Relaxed structures from a DFT study of these cases:
- an O vacancy near the interface of amorphous Al2O3 on amorphous InGaZn4O7
- an O vacancy with added 2 F near the interface of amorphous Al2O3 on amorphous InGaZn4O7

They can include metastable forms and reference structures, such as a clean host or a free molecule. Learned potentials proposed many of the starting structures, and made any amorphous part.

A periodic cell (Al52F2Ga11In11O154Zn44, charge +1, net moment 1 μB), relaxed in r2SCAN:
274
Lattice="11 0 0 0 11 0 0 0 25.5228" pbc="T T T"
O 2.179 0.323 0.02
Zn 3.54 4.377 0.046
Al 3.615 1.358 0.056
Zn 0.545 1.317 0.212
O 5.493 3.873 0.185
O 8.564 7.76 0.205
Al 10.687 4.563 0.354
Zn 2.252 6.979 0.407
Zn 10.522 7.899 0.42
Zn 5.093 8.655 0.428
Ga 6.644 0.514 0.523
O 7.009 9.744 0.617
In 7.566 5.823 0.687
O 3.21 8.847 0.813
Zn 8.617 2.328 1.434
O 2.993 5.587 1.446
O 6.023 7.201 1.463
O 3.929 1.9 1.712
O 10.416 1.558 1.849
O 6.865 1.387 2.134
O 7.737 3.995 2.085
O 10.849 4.46 2.147
O 0.882 7.598 2.074
In 7.754 8.454 2.15
In 5.673 3.19 2.285
Zn 4.464 6.503 2.381
Zn 1.349 5.691 2.575
O 8.729 6.608 2.593
Zn 2.349 8.899 2.643
Zn 10.71 10.9 2.818
O 9.539 9.361 2.997
Ga 3.046 0.955 3.056
O 1.668 10.685 3.058
Zn 0.343 2.776 3.169
O 4.874 4.868 3.343
Zn 10.483 7.662 3.49
In 8.943 4.814 3.643
O 3.797 7.897 3.613
O 6.96 9.567 3.693
Zn 6.345 0.579 3.822
O 2.158 2.433 3.827
O 4.423 10.961 3.769
O 5.404 2.47 4.442
O 1.937 5.466 4.444
Zn 5.218 8.998 4.412
Ga 8.67 10 4.649
O 10.201 3.376 4.711
In 3.42 3.859 4.684
O 10.297 0.16 4.815
Zn 5.74 5.779 4.832
O 0.945 8.374 4.79
O 9.945 6.325 5.068
Zn 2.614 7.287 5.06
Zn 1.072 10.341 5.2
O 7.676 0.442 5.348
O 7.559 5.009 5.271
Zn 4.38 0.663 5.623
O 6.384 7.4 5.563
In 0.366 4.848 5.759
Zn 9.443 1.623 5.857
Ga 8.144 6.844 5.936
O 8.92 8.657 5.907
O 2.522 0.332 6.11
O 4.663 4.682 6.105
In 6.454 3.271 6.178
O 5.001 9.794 6.191
In 10.807 7.972 6.55
O 1.852 3.657 6.659
O 3.296 7.721 6.806
Zn 1.588 1.723 6.943
Zn 6.639 10.785 6.874
O 5.471 1.468 7.085
O 8.216 2.5 7.107
Zn 5.377 8.142 7.188
O 0.883 9.541 7.326
Zn 2.984 9.664 7.271
O 10.759 1.573 7.503
O 0.566 6.201 7.456
O 8.702 6.787 7.766
Zn 4.693 5.126 7.988
O 6.239 4.011 8.247
Zn 2.368 6.831 8.202
O 6.728 9.594 8.382
Zn 0.081 10.893 8.412
Zn 9.713 2.885 8.486
Ga 1.973 3.891 8.527
O 5.63 6.769 8.507
Zn 4.252 1.224 8.568
Zn 6.982 2.273 8.725
O 2.593 2.172 8.832
Zn 7.303 5.562 8.88
O 3.901 10.324 8.888
Zn 10.235 5.711 8.96
O 3.124 5.171 9.121
In 8.27 8.429 9.084
O 8.803 4.404 9.377
O 0.418 4.043 9.464
O 9.539 10.057 9.467
O 2.331 7.74 9.844
O 5.696 1.395 9.971
O 8.615 1.911 9.969
Zn 5.677 10.252 10.008
O 1.227 10.994 10.033
Zn 5.486 7.33 10.331
O 7.516 7.036 10.449
O 10.4 7.085 10.366
In 2.876 9.625 10.621
Ga 8.615 0.244 10.711
In 2.132 1.724 10.884
Zn 10.923 9.81 10.894
Ga 8.404 3.49 11.074
Ga 1.098 7.207 11.068
Zn 3.427 5.12 11.206
O 4.774 8.883 11.243
O 7.221 10.242 11.22
Ga 5.364 2.5 11.401
O 6.623 3.859 11.402
O 3.659 3.204 11.467
Zn 0.297 4.364 11.465
O 3.431 0.347 11.766
O 4.89 6.199 11.826
Zn 8.962 6.807 11.764
O 9.455 4.769 11.924
O 1.155 8.828 11.947
O 1.647 5.721 12.048
O 9.879 10.946 12.045
O 0.601 2.524 12.053
Zn 6.486 5.414 12.591
O 8.467 2.091 12.652
O 9.177 8.59 12.813
Ga 10.218 1.541 12.877
Zn 4.64 7.828 12.963
Zn 7.465 9.564 12.963
O 5.523 1.732 13.192
Al 3.979 0.623 13.392
O 7.951 6.353 13.579
Zn 10.988 8.772 13.567
Zn 9.197 4.889 13.882
O 2.924 7.596 13.859
Al 1.837 6.15 14.003
Ga 7.244 1.905 14.079
Zn 1.359 2.818 14.136
Zn 4.155 3.287 14.131
O 0.149 6.917 14.105
O 6.278 8.417 14.106
O 2.969 1.732 14.205
F 7.467 3.787 14.249
F 5.44 4.968 14.222
O 2.64 4.525 14.258
O 4.185 10.089 14.264
O 10.713 4.026 14.438
O 10.954 1.364 14.473
O 7.142 10.806 14.551
O 1.178 9.82 14.686
Al 2.772 9.056 14.858
Al 7.515 7.395 15.007
Al 5.678 9.832 15.273
Al 0.29 0.084 15.563
O 7.85 1.814 15.872
O 4.972 3.174 15.95
O 1.542 6.036 15.908
Al 10.947 6.876 15.9
O 9.05 7.844 15.856
Al 5.825 4.844 16.049
O 9.663 10.422 15.991
Al 8.057 0.11 16.095
Al 2.67 4.665 16.142
Al 10.785 3.973 16.163
O 4.19 5.673 16.231
O 6.667 6.459 16.203
O 1.465 3.307 16.299
O 3.181 8.775 16.495
O 5.347 0.175 16.562
O 10.025 5.549 16.629
O 6.421 8.94 16.664
O 0.883 0.611 17.046
O 7.373 4.246 16.992
O 0.347 8.276 17.009
Al 9.736 8.992 17.025
Al 4.925 1.832 17.082
O 9.851 3.042 17.267
Al 1.643 2.041 17.538
Al 7.992 2.618 17.498
Al 8.581 5.352 17.64
Al 1.976 8.701 17.734
Al 3.625 6.243 17.788
Al 6.424 7.45 17.805
O 7.704 10.913 17.824
O 3.337 1.58 17.895
O 2.946 4.621 18.015
Al 6.042 10.227 18
O 6.208 2.359 18.231
O 5.152 6.422 18.583
O 7.806 6.629 18.585
O 2.494 7.264 18.615
O 9.504 9.423 18.721
O 2.189 10.059 18.832
O 8.822 1.877 19.031
O 1.099 2.88 18.998
O 5.88 8.777 19.045
Al 10.205 3.068 19.126
Al 3.323 0.365 19.22
O 9.165 4.573 19.183
O 5.084 0.132 19.336
Al 8.935 0.127 19.269
Al 2.477 4.101 19.63
Al 5.793 3.077 19.759
O 1.119 5.323 20.076
Al 10.016 8.497 20.113
O 3.986 3.076 20.154
O 6.513 4.653 20.172
Al 8.192 5.633 20.223
O 0.739 8.405 20.179
O 10.673 0.258 20.294
Al 5.255 5.875 20.252
Al 1.998 6.997 20.342
Al 1.188 10.156 20.415
O 9.35 6.989 20.526
Al 5.024 8.623 20.596
O 7.762 10.791 20.595
O 3.582 5.561 20.661
O 2.469 0.423 20.788
Al 6.106 0.314 20.864
O 10.498 3.049 20.973
O 3.306 8.323 21.001
O 5.963 2.038 21.18
O 5.885 7.175 21.256
Al 0.504 4.417 21.436
Al 10.739 1.443 21.685
O 9.53 9.188 21.69
O 5.312 9.964 21.682
Al 4.339 2.592 21.88
O 2.132 3.795 22.003
O 8.351 5.573 22.09
O 1.824 6.645 22.158
Al 9.029 7.31 22.25
Al 8.409 10.485 22.27
O 0.972 10.06 22.372
O 9.232 1.135 22.549
Al 3.26 5.33 22.523
Al 2.363 0.309 22.578
O 3.987 1.123 22.785
O 4.712 4.076 22.826
Al 2.968 8.065 22.777
O 1.081 1.612 22.93
O 10.757 4.834 22.995
O 6.844 0.301 23.054
Al 5.972 7.236 23.148
O 7.634 7.956 23.061
O 4.207 6.817 23.18
O 10.441 7.505 23.329
O 7.536 3.38 23.425
Al 8.938 4.581 23.381
Al 10.632 9.324 23.397
Al 5.077 10.555 23.416
O 3.264 9.84 23.512
Al 7.896 1.661 23.577
Al 0.82 6.356 23.688
Al 1.635 3.249 23.756
O 8.983 9.959 23.938
Al 6.027 4.219 24.032
O 2.264 5.068 24.089
O 5.746 8.868 24.142
O 6.525 5.881 24.255
O 1.944 7.858 24.261
Al 7.712 8.911 24.598
O 3.023 2.726 24.732
Al 2.132 9.575 25.037
O 5.043 0.413 25.116
O 0.392 3.143 25.105
O 0.311 9.551 25.111
O 9.066 4.719 25.163
O 8.022 1.487 25.304
O 0.347 6.13 25.451

A periodic cell (Al52F2Ga11In11O154Zn44, charge +1, net moment 1 μB), relaxed in r2SCAN:
274
Lattice="11 0 0 0 11 0 0 0 25.5228" pbc="T T T"
O 2.197 0.303 0.035
Zn 3.556 4.368 0.044
Al 3.633 1.338 0.056
Zn 0.565 1.304 0.208
O 5.513 3.879 0.176
O 8.572 7.74 0.192
Al 10.711 4.551 0.346
Zn 2.265 6.966 0.392
Zn 10.533 7.888 0.405
Zn 5.105 8.646 0.415
Ga 6.663 0.509 0.519
O 7.031 9.74 0.598
In 7.578 5.818 0.675
O 3.222 8.831 0.805
Zn 8.618 2.348 1.414
O 2.993 5.58 1.445
O 6.03 7.199 1.459
O 3.939 1.905 1.706
O 10.421 1.58 1.831
O 6.865 1.404 2.119
O 7.746 4.016 2.081
O 10.855 4.471 2.14
O 0.88 7.612 2.079
In 7.755 8.461 2.137
In 5.68 3.216 2.271
Zn 4.45 6.532 2.369
Zn 1.345 5.706 2.573
O 8.743 6.635 2.597
Zn 2.346 8.922 2.623
Zn 10.701 10.919 2.786
Ga 3.032 0.982 3.045
O 9.533 9.387 2.975
O 1.659 10.705 3.05
Zn 0.328 2.792 3.171
O 4.865 4.898 3.326
Zn 10.481 7.695 3.492
In 8.947 4.844 3.643
O 3.787 7.925 3.614
O 6.944 9.614 3.649
O 4.395 0.009 3.802
Zn 6.304 0.641 3.825
O 2.15 2.458 3.816
O 5.42 2.527 4.408
Zn 5.222 9.035 4.397
O 1.925 5.5 4.453
Ga 8.639 10.055 4.604
O 10.2 3.418 4.712
In 3.41 3.886 4.662
O 10.267 0.215 4.778
Zn 5.713 5.836 4.801
O 0.92 8.427 4.817
O 9.941 6.371 5.078
Zn 2.588 7.333 5.058
O 7.543 5.09 5.249
Zn 1.025 10.389 5.181
O 7.647 0.485 5.332
O 6.344 7.454 5.545
Zn 4.299 0.637 5.668
In 0.36 4.881 5.771
Zn 9.411 1.638 5.858
Ga 8.118 6.919 5.894
O 8.885 8.719 5.861
In 6.431 3.348 6.13
O 4.628 4.744 6.082
O 2.446 0.336 6.156
O 5.012 9.831 6.178
In 10.758 8.014 6.558
O 1.819 3.642 6.666
O 3.221 7.777 6.826
Zn 6.607 10.857 6.853
Zn 1.481 1.714 6.994
O 8.184 2.58 7.042
O 5.4 1.541 7.08
Zn 5.267 8.187 7.151
O 0.755 9.588 7.41
Zn 2.795 9.673 7.364
O 0.539 6.241 7.465
O 10.675 1.53 7.564
O 8.706 6.932 7.739
Zn 4.659 5.174 7.974
O 6.231 4.104 8.205
Zn 2.331 6.85 8.236
Zn 9.642 2.939 8.43
O 6.675 9.8 8.441
Ga 1.95 3.895 8.527
O 5.599 6.844 8.469
Zn 4.159 1.222 8.554
Zn 6.822 2.301 8.636
Zn 0.009 10.891 8.616
Zn 7.281 5.71 8.778
O 2.526 2.182 8.91
O 3.756 10.357 8.912
Zn 10.251 5.8 8.968
In 8.222 8.61 8.991
O 3.102 5.183 9.128
O 8.769 4.567 9.296
O 0.356 4.048 9.392
O 9.495 10.117 9.658
O 8.402 2.03 9.848
O 2.193 7.817 9.831
O 5.581 1.437 9.951
Zn 5.627 10.349 10.103
O 1.093 0.043 10.255
Zn 5.492 7.44 10.291
O 7.522 7.223 10.384
Ga 8.512 0.41 10.695
O 10.401 6.755 10.661
In 2.772 9.668 10.678
Ga 8.336 3.629 10.851
In 2.125 1.773 10.984
Zn 3.51 5.144 11.219
Ga 1.076 7.273 11.152
O 4.71 8.946 11.216
O 7.148 10.456 11.345
Ga 5.414 2.475 11.446
O 6.629 3.882 11.423
Zn 0.407 4.436 11.35
Zn 10.777 10.153 11.484
O 3.736 3.246 11.613
O 4.968 6.271 11.764
Zn 8.869 7.364 11.774
O 3.356 0.35 11.871
O 9.851 0.777 11.89
O 9.609 4.1 12.029
O 1.129 8.879 12.036
O 1.754 5.768 12.052
O 0.869 2.758 12.25
Zn 6.538 5.461 12.573
O 9.392 9.007 12.678
Zn 4.721 7.896 12.933
O 8.218 2.04 13.023
Ga 10.1 2.29 13.103
Zn 7.633 9.79 13.063
O 5.492 1.657 13.164
O 8.059 6.414 13.427
Al 4.024 0.555 13.46
Zn 9.54 5.237 13.696
Zn 10.983 8.634 13.707
O 2.993 7.54 13.833
Zn 4.146 3.268 13.959
F 5.334 4.925 14.05
Al 1.941 6.09 13.957
O 0.131 6.684 14.102
O 6.389 8.413 14.066
Zn 1.516 2.578 14.175
O 0.043 1.236 14.315
O 2.591 4.422 14.265
O 4.237 9.982 14.275
Ga 6.95 2.04 14.439
O 10.386 3.74 14.44
O 3.145 1.625 14.476
F 7.396 3.975 14.516
O 7.111 10.802 14.685
O 1.218 9.676 14.783
Al 2.836 8.959 14.884
Al 7.593 7.36 14.95
Al 5.738 9.737 15.297
Al 0.318 0.04 15.504
O 5.422 2.837 15.65
O 9.157 7.75 15.816
Al 6.064 4.666 15.873
O 1.707 6.082 15.886
O 7.973 1.785 15.992
Al 0.045 6.766 15.953
O 9.711 10.343 15.979
Al 8.137 0.082 16.125
Al 10.679 3.764 16.136
Al 2.637 4.58 16.121
O 6.732 6.357 16.085
O 4.328 5.276 16.243
O 1.4 3.254 16.262
O 3.279 8.602 16.502
O 5.329 0.026 16.61
O 10.131 5.412 16.624
O 6.507 8.827 16.663
O 0.895 0.585 16.995
Al 4.979 1.718 16.998
Al 9.801 8.916 17.015
O 7.442 4.184 17.099
O 0.401 8.169 17.05
O 9.87 2.926 17.371
Al 1.658 1.996 17.521
Al 7.999 2.547 17.608
Al 8.688 5.267 17.671
Al 3.688 6.128 17.7
Al 2.054 8.598 17.739
O 3.379 1.562 17.834
Al 6.478 7.339 17.751
O 7.735 10.857 17.844
O 2.876 4.567 17.983
Al 6.089 10.127 18.013
O 6.178 2.302 18.212
O 5.198 6.329 18.523
O 7.879 6.572 18.539
O 2.586 7.165 18.605
O 9.55 9.373 18.707
O 2.24 10.011 18.78
O 1.132 2.799 19.01
O 5.908 8.679 19.032
O 8.797 1.834 19.144
Al 3.367 0.327 19.174
Al 10.234 2.994 19.185
O 9.243 4.534 19.236
O 5.115 0.054 19.337
Al 8.956 0.068 19.288
Al 2.474 4.045 19.608
Al 5.792 3.042 19.736
O 3.993 3.046 20.138
O 1.144 5.268 20.079
O 0.791 8.353 20.141
Al 10.064 8.454 20.103
O 6.538 4.611 20.159
Al 8.218 5.592 20.226
Al 5.279 5.84 20.215
O 10.71 0.212 20.276
Al 2.062 6.93 20.324
Al 1.235 10.108 20.376
O 9.357 6.967 20.518
Al 5.053 8.588 20.583
O 7.773 10.714 20.6
O 2.508 0.378 20.748
O 3.61 5.532 20.651
Al 6.124 0.273 20.861
O 10.549 2.992 21.008
O 3.334 8.293 20.989
O 5.973 2.001 21.156
O 5.907 7.128 21.237
Al 0.537 4.378 21.45
Al 10.778 1.375 21.694
O 9.58 9.159 21.681
O 5.338 9.919 21.686
Al 4.356 2.567 21.867
O 2.166 3.758 22.015
O 8.375 5.549 22.091
O 1.852 6.61 22.148
Al 9.05 7.286 22.241
O 1.007 10.025 22.342
Al 8.426 10.433 22.268
Al 2.4 0.271 22.545
O 9.257 1.085 22.539
Al 3.292 5.303 22.518
O 4.012 1.093 22.766
O 4.741 4.048 22.814
Al 2.989 8.04 22.762
O 1.121 1.564 22.934
O 10.781 4.812 22.996
O 7.65 7.953 23.031
O 6.865 0.274 23.051
Al 5.995 7.212 23.127
O 4.231 6.796 23.173
O 10.462 7.476 23.322
O 7.564 3.351 23.416
Al 8.963 4.556 23.38
Al 10.66 9.295 23.373
Al 5.1 10.53 23.41
O 3.287 9.819 23.506
Al 7.925 1.63 23.564
Al 0.845 6.332 23.678
Al 1.67 3.216 23.756
O 9.01 9.924 23.931
Al 6.054 4.199 24.017
O 2.291 5.049 24.088
O 5.769 8.841 24.137
O 6.557 5.862 24.236
O 1.964 7.84 24.245
Al 7.724 8.892 24.584
O 3.06 2.707 24.726
Al 2.151 9.561 25.023
O 5.059 0.393 25.114
O 0.422 3.13 25.099
O 0.332 9.534 25.09
O 9.086 4.698 25.163
O 8.046 1.471 25.295
O 0.369 6.121 25.446

A periodic cell (Al52F2Ga11In11O154Zn44), relaxed in r2SCAN:
274
Lattice="11 0 0 0 11 0 0 0 25.5228" pbc="T T T"
O 2.18 0.329 0.027
Al 3.624 1.353 0.077
Zn 3.577 4.401 0.076
Zn 0.545 1.316 0.233
O 5.535 3.919 0.19
O 8.562 7.76 0.174
Al 10.681 4.576 0.367
Zn 2.246 6.987 0.414
Zn 10.514 7.918 0.447
Zn 5.089 8.649 0.38
Ga 6.646 0.509 0.518
O 7.002 9.738 0.587
In 7.557 5.814 0.675
O 3.215 8.855 0.809
Zn 8.62 2.308 1.448
O 6.005 7.202 1.425
O 2.991 5.606 1.461
O 3.965 1.881 1.729
O 10.417 1.554 1.854
O 6.87 1.371 2.131
O 7.756 3.979 2.089
O 0.872 7.613 2.084
In 7.742 8.45 2.125
O 10.847 4.476 2.155
In 5.697 3.197 2.299
Zn 4.468 6.522 2.396
Zn 1.345 5.706 2.592
O 8.684 6.596 2.558
Zn 2.363 8.903 2.654
Zn 10.732 10.89 2.82
O 9.536 9.363 2.949
O 1.677 10.684 3.042
Ga 3.048 0.955 3.071
Zn 0.333 2.779 3.176
O 4.88 4.881 3.342
Zn 10.484 7.688 3.534
O 3.797 7.906 3.632
In 8.941 4.827 3.652
O 6.944 9.572 3.662
Zn 6.322 0.599 3.839
O 2.161 2.445 3.804
O 4.415 10.974 3.809
O 5.446 2.494 4.425
O 1.95 5.472 4.448
Zn 5.236 8.985 4.455
Ga 8.649 10.014 4.602
O 10.196 3.367 4.712
In 3.418 3.856 4.688
O 10.284 0.158 4.795
Zn 5.73 5.787 4.849
O 0.928 8.367 4.829
O 9.954 6.302 5.039
Zn 2.606 7.301 5.089
O 7.557 5.037 5.282
Zn 1.024 10.316 5.265
O 7.662 0.433 5.351
O 6.358 7.411 5.594
Zn 4.352 0.628 5.671
In 0.378 4.831 5.75
O 8.932 8.639 5.788
Zn 9.44 1.594 5.883
Ga 8.129 6.871 5.941
O 2.495 0.3 6.127
O 4.653 4.685 6.103
In 6.46 3.272 6.181
O 5.006 9.794 6.219
O 1.863 3.606 6.633
In 10.758 7.958 6.605
O 3.301 7.73 6.83
Zn 6.642 10.797 6.904
Zn 1.552 1.673 6.988
O 5.449 1.477 7.083
O 8.209 2.486 7.112
Zn 5.401 8.169 7.26
O 0.847 9.537 7.347
Zn 2.966 9.655 7.319
O 0.597 6.178 7.42
O 10.727 1.517 7.53
O 8.773 6.921 7.746
Zn 4.694 5.137 7.984
O 6.248 4.035 8.216
Zn 2.369 6.809 8.207
O 6.718 9.579 8.393
Zn 9.717 2.892 8.485
Ga 2 3.846 8.502
Zn 0.072 10.849 8.525
Zn 4.269 1.233 8.606
O 5.611 6.764 8.562
O 2.569 2.116 8.835
Zn 6.981 2.323 8.753
Zn 7.277 5.593 8.947
Zn 10.25 5.739 8.906
O 3.885 10.339 8.935
O 3.123 5.139 9.112
In 8.302 8.505 9.185
O 8.827 4.478 9.307
O 0.413 3.994 9.383
O 9.55 10.123 9.563
O 2.372 7.701 9.855
O 5.694 1.438 10.003
O 8.566 2.045 10.009
Zn 5.677 10.257 10.079
O 1.153 10.959 10.138
O 10.443 7.122 10.247
Zn 5.471 7.324 10.397
O 7.508 7.062 10.467
In 2.81 9.602 10.632
Ga 8.632 0.36 10.707
In 2.119 1.685 10.916
Ga 8.45 3.654 11.067
Ga 1.083 7.236 11.052
O 6.662 4.082 11.201
Zn 3.448 5.107 11.216
O 7.276 10.282 11.183
Zn 0.389 4.367 11.334
O 4.733 8.878 11.27
Zn 10.809 9.95 11.31
Ga 5.446 2.657 11.369
O 3.677 3.181 11.392
Zn 9.023 6.934 11.727
O 9.596 4.901 11.838
O 3.16 0.217 11.944
O 4.886 6.186 11.937
O 1.67 5.721 12.02
O 1.19 8.794 12.016
O 9.839 0.418 12.071
O 0.761 2.658 12.153
Zn 6.538 5.464 12.598
O 9.4 8.677 12.559
O 8.498 2.55 12.858
Zn 7.715 9.556 12.904
Zn 4.616 7.878 13.008
Ga 10.246 1.939 13.08
O 5.763 2.315 13.17
F 5.459 10.894 13.293
Al 3.766 0.183 13.552
O 8.008 6.287 13.59
Zn 10.977 8.584 13.629
Zn 9.591 5.194 13.791
O 2.918 7.401 13.893
Ga 7.282 1.776 14.014
Al 1.883 5.961 13.954
O 6.397 8.457 14.031
Zn 4.3 3.146 14.087
O 0.105 6.655 14.114
Zn 1.601 2.609 14.166
O 2.746 4.364 14.19
O 0.233 1.135 14.362
O 3.207 1.539 14.419
O 10.545 3.685 14.378
F 6.111 4.598 14.392
O 7.426 10.837 14.532
O 3.975 9.752 14.617
Al 7.558 7.378 14.945
O 1.142 9.471 14.921
Al 2.715 8.653 15.105
Al 5.768 9.912 15.085
Al 0.37 10.939 15.572
O 7.854 1.918 15.817
O 9.08 7.818 15.809
O 1.607 5.881 15.854
Al 0.033 6.742 15.949
O 4.247 5.777 16.041
O 9.724 10.405 16.05
Al 8.182 0.21 16.092
O 4.667 3.337 16.088
Al 10.776 3.82 16.096
Al 2.894 4.509 16.098
Al 5.825 4.918 16.113
O 1.497 3.236 16.23
O 6.734 6.509 16.215
O 5.399 0.279 16.438
O 10.016 5.425 16.532
O 6.378 9.017 16.601
O 3.044 8.217 16.747
Al 4.858 1.865 17.043
O 7.353 4.252 16.973
Al 9.716 8.93 17.018
O 0.912 0.53 17.056
O 0.267 8.087 17.155
O 9.863 2.933 17.256
Al 1.623 1.995 17.494
Al 7.956 2.629 17.514
Al 3.525 6.51 17.508
Al 8.547 5.403 17.561
O 7.712 0.02 17.787
Al 6.408 7.53 17.759
O 3.307 1.565 17.889
O 3.024 4.73 17.905
Al 6.046 10.294 17.902
Al 1.803 8.54 18.021
O 6.16 2.396 18.191
O 5.063 6.539 18.457
O 7.787 6.665 18.552
O 9.45 9.442 18.697
O 2.425 7.106 18.753
O 2.23 10.033 18.836
O 1.097 2.921 18.908
O 5.907 8.856 19.01
O 8.777 1.929 19.082
Al 10.198 3.089 19.101
O 9.162 4.602 19.104
Al 3.319 0.369 19.21
O 5.082 0.171 19.269
Al 8.921 0.163 19.256
Al 2.469 4.145 19.443
Al 5.729 3.125 19.721
O 3.924 3.135 20.091
O 6.466 4.712 20.082
O 1.156 5.248 20.127
Al 5.207 5.953 20.118
O 0.737 8.436 20.071
Al 10 8.523 20.077
Al 8.183 5.652 20.165
O 10.669 0.265 20.266
Al 2.071 6.895 20.428
Al 1.188 10.17 20.414
O 9.342 7.01 20.483
Al 5.024 8.673 20.558
O 7.746 10.821 20.578
O 3.598 5.604 20.706
Al 6.087 0.367 20.805
O 2.453 0.454 20.773
O 10.54 3.022 20.945
O 3.307 8.345 21.02
O 5.876 2.078 21.137
O 5.87 7.208 21.192
Al 0.593 4.318 21.474
O 5.287 10.028 21.638
Al 10.738 1.425 21.683
O 9.534 9.203 21.663
Al 4.214 2.654 21.848
O 8.385 5.558 22.042
O 2.222 3.727 22.094
O 1.833 6.641 22.194
Al 9.039 7.302 22.211
Al 8.392 10.49 22.247
O 0.965 10.063 22.342
O 9.229 1.134 22.536
Al 2.355 0.323 22.575
Al 3.31 5.333 22.56
O 3.954 1.162 22.778
O 4.725 4.085 22.832
Al 2.987 8.084 22.793
O 6.84 0.324 23.04
O 1.061 1.605 22.955
O 10.797 4.795 22.995
O 7.641 7.959 23.013
Al 5.983 7.24 23.095
O 4.224 6.837 23.193
O 10.448 7.498 23.293
O 7.555 3.381 23.408
Al 8.956 4.582 23.359
Al 10.624 9.321 23.379
Al 5.076 10.598 23.385
O 3.258 9.862 23.509
Al 7.902 1.663 23.575
Al 0.824 6.354 23.699
Al 1.657 3.25 23.819
O 8.974 9.958 23.912
Al 6.048 4.225 24.014
O 2.285 5.089 24.123
O 5.755 8.885 24.092
O 6.553 5.889 24.206
O 1.948 7.873 24.265
Al 7.706 8.904 24.568
O 3.043 2.742 24.789
Al 2.129 9.585 25.042
O 5.048 0.425 25.099
O 0.404 3.152 25.142
O 9.072 4.728 25.143
O 0.304 9.559 25.09
O 8.027 1.487 25.301
O 0.336 6.146 25.452
